Relaxed structures from a DFT study of Ni(CH3N(CH3)CH2C(CH3)O) adsorbed on Al/Ni-terminated NiAl(110)

They can include metastable forms and reference structures, such as a clean host or a free molecule. Learned potentials proposed many of the starting structures, and made any amorphous part.

A slab (Al32C5H11NNi33O), relaxed in rev-vdW-DF2 with the first 32 atoms held:
83
Lattice="9.9787 0 0 -3.3262 9.408 0 0 0 25" pbc="T T F"
Ni 0 0 6
Al 2.495 0 6
Ni 4.989 0 6
Al 7.484 0 6
Al -0.832 2.352 6
Ni 1.663 2.352 6
Al 4.158 2.352 6
Ni 6.652 2.352 6
Ni -1.663 4.704 6
Al 0.832 4.704 6
Ni 3.326 4.704 6
Al 5.821 4.704 6
Al -2.495 7.056 6
Ni 0 7.056 6
Al 2.495 7.056 6
Ni 4.989 7.056 6
Al 0.832 1.176 8.037
Ni 3.326 1.176 8.037
Al 5.821 1.176 8.037
Ni 8.316 1.176 8.037
Ni 0 3.528 8.037
Al 2.495 3.528 8.037
Ni 4.989 3.528 8.037
Al 7.484 3.528 8.037
Al -0.832 5.88 8.037
Ni 1.663 5.88 8.037
Al 4.158 5.88 8.037
Ni 6.653 5.88 8.037
Ni -1.663 8.232 8.037
Al 0.832 8.232 8.037
Ni 3.326 8.232 8.037
Al 5.821 8.232 8.037
Ni 0.001 0.004 10.034
Ni 1.658 2.34 10.023
Al 4.155 2.346 10.05
Ni 6.656 2.348 10.035
Al 9.139 2.343 10.031
Ni 3.345 4.71 10.019
Al 5.829 4.705 10.047
Al 2.499 7.061 10.046
Ni 4.988 7.06 10.028
Ni 1.654 9.4 10.029
Al 4.154 9.398 10.049
Ni -1.638 4.725 10.104
Al 0.846 4.717 10.05
Ni -0.006 7.043 10.071
Al -2.49 7.058 10.063
Al -0.832 9.405 10.051
Ni 0.039 3.471 11.923
Ni 3.316 1.166 11.982
Ni 8.317 1.155 11.979
Ni 4.977 3.524 11.968
Ni 1.691 5.902 11.959
Ni 6.646 5.885 11.96
Ni -1.654 8.241 11.977
Ni 3.327 8.224 11.984
Al 5.813 1.165 12.13
Al 2.499 3.526 12.115
Al 7.447 3.526 12.142
Al 0.826 1.174 12.213
Al 4.166 5.878 12.166
Al 0.836 8.233 12.168
Al 5.829 8.231 12.165
Al -0.82 5.871 12.464
Ni 8.919 2.742 13.872
O -0.969 5.586 14.253
H 1.441 4.761 14.628
C -0.673 4.424 14.887
H 6.025 2.773 14.968
H 6.497 1.097 15.358
C 0.761 4.361 15.393
N 8.02 2.53 15.631
H 7.3 4.528 15.639
C 6.597 2.148 15.666
H 1.099 3.349 15.658
C 8.227 3.993 15.885
H 8.681 0.622 16.228
H 0.842 4.998 16.297
C 8.786 1.667 16.547
H -0.131 1.935 16.529
H 6.191 2.27 16.689
H 8.482 4.183 16.95
H 8.407 1.775 17.582

A slab (Al32C5H11NNi33O), relaxed in rev-vdW-DF2 with the first 32 atoms held:
83
Lattice="9.9787 0 0 -3.3262 9.408 0 0 0 25" pbc="T T F"
Ni 0 0 6
Al 2.495 0 6
Ni 4.989 0 6
Al 7.484 0 6
Al -0.832 2.352 6
Ni 1.663 2.352 6
Al 4.158 2.352 6
Ni 6.652 2.352 6
Ni -1.663 4.704 6
Al 0.832 4.704 6
Ni 3.326 4.704 6
Al 5.821 4.704 6
Al -2.495 7.056 6
Ni 0 7.056 6
Al 2.495 7.056 6
Ni 4.989 7.056 6
Al 0.832 1.176 8.037
Ni 3.326 1.176 8.037
Al 5.821 1.176 8.037
Ni 8.316 1.176 8.037
Ni 0 3.528 8.037
Al 2.495 3.528 8.037
Ni 4.989 3.528 8.037
Al 7.484 3.528 8.037
Al -0.832 5.88 8.037
Ni 1.663 5.88 8.037
Al 4.158 5.88 8.037
Ni 6.653 5.88 8.037
Ni -1.663 8.232 8.037
Al 0.832 8.232 8.037
Ni 3.326 8.232 8.037
Al 5.821 8.232 8.037
Ni 0.009 0.005 10.023
Al 7.492 0.011 10.042
Ni 1.667 2.349 10.048
Al 4.145 2.322 10.023
Ni 3.32 4.689 10.01
Ni 0.024 7.04 10.038
Al -2.471 7.068 10.037
Ni 5.001 7.069 10.021
Ni 1.661 9.382 10.014
Al -0.833 2.354 10.055
Ni 6.654 2.386 10.082
Al 0.836 4.696 10.068
Al 5.833 4.712 10.082
Ni 8.309 4.695 10.086
Al 2.506 7.04 10.06
Al -0.829 9.394 10.052
Ni 4.983 3.416 11.919
Ni 3.323 1.129 11.973
Ni 8.329 1.187 11.975
Ni -0.023 3.504 11.989
Ni 1.697 5.852 12.008
Ni 6.726 5.965 11.95
Ni -1.641 8.231 11.991
Ni 3.356 8.242 11.961
Al 5.831 1.127 12.09
Al 4.205 5.906 12.082
Al 0.833 1.165 12.177
Al 2.488 3.493 12.187
Al -0.786 5.883 12.163
Al 0.857 8.21 12.165
Al 5.844 8.258 12.153
Al 7.487 3.516 12.455
Ni 4.065 4.387 13.854
O 6.972 3.901 14.162
H 5.905 1.644 14.702
C 5.774 3.8 14.789
H 4.387 7.267 14.904
C 5.519 2.418 15.38
H 6.084 5.84 15.366
H 2.729 6.942 15.456
H 4.457 2.196 15.56
N 4.047 5.304 15.621
C 5.508 4.98 15.732
C 3.79 6.755 15.67
H 6.066 2.329 16.339
H 2.163 4.824 16.428
H 3.393 3.551 16.629
C 3.223 4.632 16.642
H 4.045 7.157 16.669
H 5.793 4.78 16.788
H 3.47 5.021 17.649

A slab (Al32C5H11NNi33O), relaxed in rev-vdW-DF2 with the first 32 atoms held:
83
Lattice="9.9787 0 0 -3.3262 9.408 0 0 0 25" pbc="T T F"
Ni 0 0 6
Al 2.495 0 6
Ni 4.989 0 6
Al 7.484 0 6
Al -0.832 2.352 6
Ni 1.663 2.352 6
Al 4.158 2.352 6
Ni 6.652 2.352 6
Ni -1.663 4.704 6
Al 0.832 4.704 6
Ni 3.326 4.704 6
Al 5.821 4.704 6
Al -2.495 7.056 6
Ni 0 7.056 6
Al 2.495 7.056 6
Ni 4.989 7.056 6
Al 0.832 1.176 8.037
Ni 3.326 1.176 8.037
Al 5.821 1.176 8.037
Ni 8.316 1.176 8.037
Ni 0 3.528 8.037
Al 2.495 3.528 8.037
Ni 4.989 3.528 8.037
Al 7.484 3.528 8.037
Al -0.832 5.88 8.037
Ni 1.663 5.88 8.037
Al 4.158 5.88 8.037
Ni 6.653 5.88 8.037
Ni -1.663 8.232 8.037
Al 0.832 8.232 8.037
Ni 3.326 8.232 8.037
Al 5.821 8.232 8.037
Ni 9.971 0.011 10.044
Ni 1.658 2.357 10.049
Ni -1.655 4.699 10.05
Al 0.847 4.726 10.037
Ni 3.35 4.709 10.02
Ni 4.996 7.032 10.023
Ni -0.007 7.073 10.03
Al 2.494 7.054 10.048
Ni 1.64 9.401 10.022
Al 4.137 9.378 10.021
Al 2.479 0.006 10.054
Ni 6.664 2.349 10.05
Al -0.827 2.361 10.116
Al 4.162 2.351 10.062
Al 5.84 4.694 10.056
Al -2.494 7.057 10.068
Ni 8.197 1.03 11.968
Ni 3.292 1.172 11.981
Ni 5.031 3.527 11.985
Ni 0.13 3.67 12.027
Ni 6.669 5.849 11.993
Ni 1.689 5.91 11.988
Ni 3.305 8.202 11.984
Ni -1.673 8.262 11.998
Al 2.552 3.549 12.132
Al 5.819 8.191 12.141
Al 0.771 1.213 12.176
Al 5.773 1.157 12.156
Al 7.55 3.494 12.2
Al -0.825 5.915 12.167
Al 4.175 5.872 12.168
Al 0.82 8.239 12.173
Ni 9.163 2.303 13.74
H 2.072 1.255 14.903
O 7.689 1.596 14.995
H 2.114 3.017 15.151
H 4.174 8.22 15.196
H 0.237 0.018 15.543
N 0.25 2.122 15.558
C 1.724 2.071 15.552
C 8.214 0.72 15.703
C -0.297 0.846 16.049
H 0.201 4.186 15.962
C 4.148 8.891 16.081
H 3.091 9.116 16.272
C -0.189 3.257 16.398
H 8.695 3.312 16.421
H 2.116 1.924 16.578
H 4.601 8.364 16.931
H -0.139 0.714 17.142
H 0.199 3.148 17.431

A slab (Al32C5H11NNi33O), relaxed in rev-vdW-DF2 with the first 32 atoms held:
83
Lattice="9.9787 0 0 -3.3262 9.408 0 0 0 25" pbc="T T F"
Ni 0 0 6
Al 2.495 0 6
Ni 4.989 0 6
Al 7.484 0 6
Al -0.832 2.352 6
Ni 1.663 2.352 6
Al 4.158 2.352 6
Ni 6.652 2.352 6
Ni -1.663 4.704 6
Al 0.832 4.704 6
Ni 3.326 4.704 6
Al 5.821 4.704 6
Al -2.495 7.056 6
Ni 0 7.056 6
Al 2.495 7.056 6
Ni 4.989 7.056 6
Al 0.832 1.176 8.037
Ni 3.326 1.176 8.037
Al 5.821 1.176 8.037
Ni 8.316 1.176 8.037
Ni 0 3.528 8.037
Al 2.495 3.528 8.037
Ni 4.989 3.528 8.037
Al 7.484 3.528 8.037
Al -0.832 5.88 8.037
Ni 1.663 5.88 8.037
Al 4.158 5.88 8.037
Ni 6.653 5.88 8.037
Ni -1.663 8.232 8.037
Al 0.832 8.232 8.037
Ni 3.326 8.232 8.037
Al 5.821 8.232 8.037
Ni 6.661 2.349 10.047
Ni 1.652 2.353 10.048
Ni -1.656 4.694 10.045
Al 0.852 4.731 10.024
Ni 3.351 4.71 10.023
Ni 4.996 7.038 10.03
Ni -0.006 7.081 10.021
Al 2.496 7.057 10.043
Ni 1.637 9.4 10.015
Al 4.143 9.385 10.034
Al 2.474 0.011 10.059
Ni 9.972 0.007 10.051
Al 9.145 2.345 10.118
Al 4.153 2.353 10.062
Al 5.837 4.698 10.058
Al -2.495 7.056 10.069
Ni 8.195 1.036 12.024
Ni 3.282 1.177 11.989
Ni 5.02 3.53 11.987
Ni 0.113 3.666 11.979
Ni 1.687 5.913 11.976
Ni 6.664 5.855 12.003
Ni 3.299 8.2 11.982
Ni -1.68 8.266 11.999
Al 5.764 1.153 12.107
Al -0.827 5.923 12.132
Al 0.763 1.219 12.216
Al 2.539 3.548 12.152
Al 7.532 3.496 12.18
Al 4.17 5.873 12.176
Al 0.815 8.241 12.17
Al 5.813 8.199 12.165
Ni 9.1 2.408 13.748
H 5.999 2.405 14.87
H 6.555 0.719 15.039
O 0.209 3.575 15.024
C 6.594 1.72 15.49
N 7.996 2.173 15.535
H 7.29 4.153 15.575
H -0.772 6.259 15.577
C -0.573 4.17 15.783
H 8.732 0.235 15.895
C 8.063 3.54 16.079
C -0.287 5.548 16.276
H 0.791 5.747 16.252
C 8.782 1.229 16.358
H -0.148 1.544 16.402
H 6.162 1.68 16.51
H 7.844 3.57 17.168
H -0.704 5.731 17.276
H 8.369 1.173 17.386

A slab (Al32C5H11NNi33O), relaxed in rev-vdW-DF2 with the first 32 atoms held:
83
Lattice="9.9787 0 0 -3.3262 9.408 0 0 0 25" pbc="T T F"
Ni 0 0 6
Al 2.495 0 6
Ni 4.989 0 6
Al 7.484 0 6
Al -0.832 2.352 6
Ni 1.663 2.352 6
Al 4.158 2.352 6
Ni 6.652 2.352 6
Ni -1.663 4.704 6
Al 0.832 4.704 6
Ni 3.326 4.704 6
Al 5.821 4.704 6
Al -2.495 7.056 6
Ni 0 7.056 6
Al 2.495 7.056 6
Ni 4.989 7.056 6
Al 0.832 1.176 8.037
Ni 3.326 1.176 8.037
Al 5.821 1.176 8.037
Ni 8.316 1.176 8.037
Ni 0 3.528 8.037
Al 2.495 3.528 8.037
Ni 4.989 3.528 8.037
Al 7.484 3.528 8.037
Al -0.832 5.88 8.037
Ni 1.663 5.88 8.037
Al 4.158 5.88 8.037
Ni 6.653 5.88 8.037
Ni -1.663 8.232 8.037
Al 0.832 8.232 8.037
Ni 3.326 8.232 8.037
Al 5.821 8.232 8.037
Al 2.493 0.016 10.05
Ni 4.979 0.009 10.031
Al -0.827 2.341 10.047
Ni 1.668 2.358 10.037
Ni 6.644 2.355 10.023
Ni 3.324 4.722 10.032
Al 5.814 4.702 10.046
Ni 8.314 4.681 10.013
Al 7.472 7.036 10.042
Ni 0.005 7.072 10.032
Al 4.16 2.364 10.057
Al 0.83 4.714 10.051
Al 2.495 7.066 10.054
Ni 4.993 7.068 10.062
Al 4.151 9.406 10.059
Ni 6.633 9.378 10.098
Ni -1.654 8.177 11.921
Ni 3.348 1.217 12.017
Ni 8.307 1.173 11.958
Ni -0.005 3.535 11.963
Ni 4.989 3.545 11.985
Ni 1.653 5.903 11.98
Ni 6.627 5.861 11.961
Ni 3.33 8.239 11.985
Al 0.838 1.201 12.138
Al -0.846 5.864 12.121
Al 5.822 1.181 12.168
Al 7.48 3.527 12.154
Al 2.489 3.556 12.157
Al 4.147 5.89 12.169
Al 0.829 8.255 12.161
Al 5.816 8.233 12.507
Ni 2.216 0.016 13.844
O 6.207 8.328 14.281
H 9.286 1.473 14.616
C -2.829 9.094 14.881
H 0.154 6.904 15.032
C -0.057 1.011 15.385
H 1.417 8.077 15.48
H -2.015 7.251 15.606
H 0.715 1.74 15.67
C 0.42 7.697 15.743
N -0.561 8.794 15.665
C -1.964 8.314 15.874
H 4.155 0.835 16.297
H 9.29 0.808 16.274
H 2.453 1.295 16.54
C 3.163 0.464 16.586
H 0.447 7.277 16.767
H -2.275 8.431 16.936
H 3.203 0.084 17.626
